Relaxed surfaces of NiAg2Sn3 (P63/mmc)

Miller indices refer to the conventional cell with roughly a = 4.2 Å, c = 16.6 Å. A slab's termination, or an adsorbate's site, needn't be the most stable one. Unless it was free, the lattice is the bulk crystal's, which may come from another functional.

A (10-13) slab (32 Ag, 16 Ni and 48 Sn atoms), relaxed in r2SCAN+rVV10 with the first 42 atoms held:
96
Lattice="8.2941 0 0 2.0735 19.691 0 0 0 26.5222" pbc="T T F"
Sn 2.074 4.522 11.344
Sn 6.221 4.522 11.344
Sn 2.074 17.9 11.508
Sn 6.221 17.9 11.508
Sn 4.147 11.586 11.671
Sn 8.294 11.586 11.671
Ag 4.147 16.02 11.709
Ag 8.294 16.02 11.709
Ni 4.147 2.968 11.758
Ni 8.294 2.968 11.758
Ag 2.074 9.606 11.807
Ag 6.221 9.606 11.807
Sn 2.074 14.04 11.845
Sn 6.221 14.04 11.845
Sn 4.147 7.727 12.009
Sn 8.294 7.727 12.009
Sn 2.074 1.413 12.172
Sn 6.221 1.413 12.172
Ag 4.147 5.192 13.212
Ag 8.294 5.192 13.212
Ni 2.074 11.83 13.261
Ni 6.221 11.83 13.261
Ag 4.147 18.469 13.31
Ag 8.294 18.469 13.31
Sn 4.147 2.557 14.35
Sn 8.294 2.557 14.35
Sn 4.147 15.934 14.514
Sn 8.294 15.934 14.514
Sn 2.074 9.621 14.677
Sn 6.221 9.621 14.677
Ag 2.074 14.055 14.715
Ag 6.221 14.055 14.715
Ni 2.074 1.002 14.764
Ni 6.221 1.002 14.764
Ag 4.147 7.641 14.813
Ag 8.294 7.641 14.813
Sn 4.147 12.075 14.851
Sn 8.294 12.075 14.851
Sn 2.074 5.761 15.015
Sn 6.221 5.761 15.015
Sn 2.074 19.139 15.178
Sn 6.221 19.139 15.178
Ag 6.213 2.148 8.248
Sn 8.208 6.287 8.267
Sn 4.168 6.428 8.313
Sn 5.452 9.15 8.275
Sn 8.485 19.141 8.288
Sn 2.115 0.809 8.452
Sn 2.133 13.488 8.595
Sn 6.273 13.47 8.725
Ag 5.835 18.122 8.74
Ni 6.177 4.758 8.826
Ni 2.071 5.006 8.833
Sn 2.325 9.665 8.803
Ag 4.27 11.568 8.849
Ag 8.421 11.567 8.83
Sn 4.353 15.841 8.776
Ag 2.75 18.085 8.759
Sn 8.071 16.162 8.889
Sn 3.951 3.366 9.137
Sn 8.469 3.371 9.152
Ag 8.015 8.948 9.394
Ni 2.062 15.694 9.93
Ag 4.358 0.741 10.214
Ag 2.067 7.218 10.192
Ni 8.332 13.85 10.221
Ag 8.187 0.731 10.276
Ag 6.161 7.074 10.261
Ni 4.154 13.78 10.297
Ag 1.957 3.236 16.214
Ag 6.392 3.283 16.256
Ni 4.183 9.932 16.267
Ag 6.268 16.54 16.268
Ni 8.304 9.768 16.38
Ag 2.03 16.575 16.425
Ni 6.189 7.863 16.572
Ag 4.214 14.886 17.247
Sn 2.203 0.698 17.361
Sn 6.07 0.716 17.362
Ag 4.886 12.267 17.548
Sn 8.58 7.407 17.594
Ag 7.839 12.115 17.618
Sn 1.676 13.881 17.602
Ag 2.831 5.362 17.739
Sn 3.836 7.889 17.732
Sn 2.105 10.613 17.66
Ni 6.219 18.812 17.677
Ni 2.038 19.02 17.754
Ag 4.168 2.859 17.877
Ag 8.44 4.464 17.902
Sn 5.833 5.543 18.021
Sn 6.252 9.901 18.075
Sn 6.835 14.583 18.309
Sn 8.271 17.362 18.252
Sn 4.101 17.518 18.32
Sn 8.285 1.809 18.93

A (0001) slab (8 Ag, 4 Ni and 12 Sn atoms), relaxed in r2SCAN+rVV10 with the first 10 atoms held:
24
Lattice="4.1471 0 0 0 7.1829 0 0 0 29.2988" pbc="T T F"
Sn 2.074 1.197 11.708
Sn 0 4.789 11.708
Ni 0 0 12.783
Ni 2.074 3.591 12.783
Sn 0 2.394 13.858
Sn 2.074 5.986 13.858
Ag 0 0 15.441
Ag 2.074 3.591 15.441
Sn 2.074 1.197 16.904
Sn 0 4.789 16.904
Ag 0 7.16 7.321
Sn 2.074 5.402 7.866
Ag 0 3.393 8.26
Sn 2.074 1.418 8.503
Ag 0 7.087 10.122
Ag 2.074 3.784 10.153
Ag 0 0 18.383
Ag 2.074 3.59 18.383
Sn 0 2.39 19.969
Sn 2.074 5.98 19.97
Ni 2.074 3.586 21.09
Ni 0 7.177 21.087
Sn 2.074 1.192 21.984
Sn 0 4.783 21.986

A (10-10) slab (12 Ag, 6 Ni and 18 Sn atoms), relaxed in r2SCAN+rVV10:
36
Lattice="4.1471 0 0 0 16.4818 0 0 0 23.9772" pbc="T T F"
Sn 0 4.12 7.275
Sn 0 9.128 7.32
Sn 0 15.594 7.32
Ag 2.074 10.875 8.304
Ag 2.074 13.848 8.304
Ag 2.074 2.652 8.435
Ag 2.074 5.589 8.435
Ni 2.074 0.018 8.491
Ni 2.074 8.223 8.491
Sn 0 12.361 9.355
Sn 0 1.157 9.631
Sn 0 7.084 9.631
Sn 2.074 4.12 10.832
Sn 2.074 9.317 10.775
Sn 2.074 15.405 10.775
Ag 0 10.931 11.854
Ag 0 13.791 11.854
Ni 0 0 11.989
Ni 0 8.241 11.989
Ag 0 2.69 12.123
Ag 0 5.551 12.123
Sn 2.074 12.361 13.145
Sn 2.074 1.076 13.202
Sn 2.074 7.164 13.202
Sn 0 9.398 14.346
Sn 0 15.325 14.346
Sn 0 4.12 14.622
Ni 2.074 8.259 15.486
Ag 2.074 10.893 15.542
Ag 2.074 13.83 15.542
Ni 2.074 16.464 15.486
Ag 2.074 2.634 15.674
Ag 2.074 5.607 15.674
Sn 0 0.887 16.657
Sn 0 7.354 16.657
Sn 0 12.361 16.703

A (21-30) slab (32 Ag, 16 Ni and 48 Sn atoms), relaxed in r2SCAN+rVV10 with the first 36 atoms held:
96
Lattice="10.9721 0 0 0 16.4818 0 0 0 25.2595" pbc="T T F"
Sn 7.837 4.12 10.82
Sn 7.837 9.316 10.82
Sn 7.837 15.407 10.82
Ni 10.188 0 11.272
Ag 10.188 2.658 11.272
Ag 10.188 5.583 11.272
Ni 10.188 8.241 11.272
Ag 10.188 10.899 11.272
Ag 10.188 13.824 11.272
Sn 1.567 1.075 11.725
Sn 1.567 7.166 11.725
Sn 1.567 12.361 11.725
Sn 3.919 4.12 12.177
Sn 3.919 9.316 12.177
Sn 3.919 15.407 12.177
Ni 6.27 0 12.63
Ag 6.27 2.658 12.63
Ag 6.27 5.583 12.63
Ni 6.27 8.241 12.63
Ag 6.27 10.899 12.63
Ag 6.27 13.824 12.63
Sn 8.621 1.075 13.082
Sn 8.621 7.166 13.082
Sn 8.621 12.361 13.082
Sn 0 4.12 13.535
Sn 0 9.316 13.535
Sn 0 15.407 13.535
Ni 2.351 0 13.987
Ag 2.351 2.658 13.987
Ag 2.351 5.583 13.987
Ni 2.351 8.241 13.987
Ag 2.351 10.899 13.987
Ag 2.351 13.824 13.987
Sn 4.702 1.075 14.44
Sn 4.702 7.166 14.44
Sn 4.702 12.361 14.44
Sn 2.578 6.904 7.489
Sn 4.157 12.156 7.46
Sn 4.421 1.407 7.628
Sn 4.617 4.455 7.942
Sn 4.817 9.043 8.071
Sn 4.775 15.064 8.225
Ag 1.294 12.011 8.299
Ag 9.391 9.938 8.361
Ag 6.878 11.028 8.394
Ag 7.23 13.869 8.527
Ag 6.883 2.724 8.573
Ag 7.051 5.591 8.589
Ni 6.795 0.074 8.726
Ni 7.16 8.293 8.663
Sn 9.644 12.703 8.725
Sn 9.381 7.09 8.818
Sn 9.207 1.021 9.016
Sn 0.652 4.229 9.181
Ni 0.811 6.791 9.333
Sn 0.744 15.602 9.359
Sn 0.894 9.374 9.456
Ni 3.172 -0.001 9.835
Ag 3.015 2.692 9.823
Ni 3.123 8.176 9.863
Ag 3.267 10.855 9.926
Ag 2.947 13.803 9.873
Ag 3.13 5.532 10.009
Sn 5.493 12.455 10.34
Sn 5.488 7.172 10.374
Sn 5.397 1.128 10.521
Sn 7.142 9.369 14.739
Sn 7.046 4.214 14.92
Sn 7.052 15.413 14.886
Ag 9.272 2.614 15.334
Ag 9.409 13.773 15.251
Ag 9.593 5.563 15.387
Ni 9.367 8.24 15.424
Ag 9.524 10.933 15.437
Ni 9.417 16.417 15.397
Sn 0.674 1.133 15.804
Sn 0.823 7.361 15.901
Ni 0.756 15.032 15.927
Sn 0.916 12.47 16.078
Sn 3.333 9.262 16.244
Sn 3.159 15.331 16.441
Sn 2.896 4.462 16.535
Ni 5.744 8.315 16.534
Ni 5.379 0.052 16.597
Ag 5.309 5.628 16.732
Ag 5.657 10.965 16.687
Ag 5.488 13.832 16.67
Ag 3.148 1.697 16.898
Ag 5.662 2.787 16.866
Ag 0.274 3.77 16.96
Sn 7.764 6.823 17.034
Sn 7.723 0.802 17.188
Sn 7.922 12.696 17.318
Sn 8.118 9.648 17.631
Sn 8.382 3.915 17.8
Sn 9.962 15.145 17.771

A (0001) slab (16 Ag, 8 Ni and 24 Sn atoms), relaxed in r2SCAN+rVV10 with the first 20 atoms held:
48
Lattice="7.1829 0 0 0 8.2941 0 0 0 29.2988" pbc="T T F"
Sn 4.789 0 11.708
Sn 1.197 2.074 11.708
Sn 4.789 4.147 11.708
Sn 1.197 6.221 11.708
Ni 0 0 12.783
Ni 3.591 2.074 12.783
Ni 0 4.147 12.783
Ni 3.591 6.221 12.783
Sn 2.394 0 13.858
Sn 5.986 2.074 13.858
Sn 2.394 4.147 13.858
Sn 5.986 6.221 13.858
Ag 0 0 15.441
Ag 3.591 2.074 15.441
Ag 0 4.147 15.441
Ag 3.591 6.221 15.441
Sn 4.789 0 16.904
Sn 1.197 2.074 16.904
Sn 4.789 4.147 16.904
Sn 1.197 6.221 16.904
Ag 0.525 0 7.409
Ag 6.619 4.147 7.407
Sn 5.498 1.64 8.041
Sn 5.498 6.654 8.041
Ag 3.139 0 8.244
Sn 1.589 2.475 8.268
Sn 1.589 5.82 8.268
Ag 4.013 4.147 8.371
Ag 7.097 0 10.119
Ag 7.154 4.147 10.149
Ag 3.666 2.028 10.177
Ag 3.666 6.266 10.177
Ag 7.182 0 18.385
Ag 3.591 2.074 18.384
Ag 7.181 4.147 18.385
Ag 3.591 6.221 18.384
Sn 2.392 0 19.972
Sn 5.982 2.074 19.973
Sn 2.394 4.147 19.972
Sn 5.982 6.22 19.973
Ni 7.18 0 21.089
Ni 3.59 2.074 21.09
Ni 0.001 4.147 21.088
Ni 3.59 6.22 21.09
Sn 4.786 0 21.985
Sn 1.196 2.073 21.983
Sn 4.791 4.147 21.988
Sn 1.196 6.221 21.983
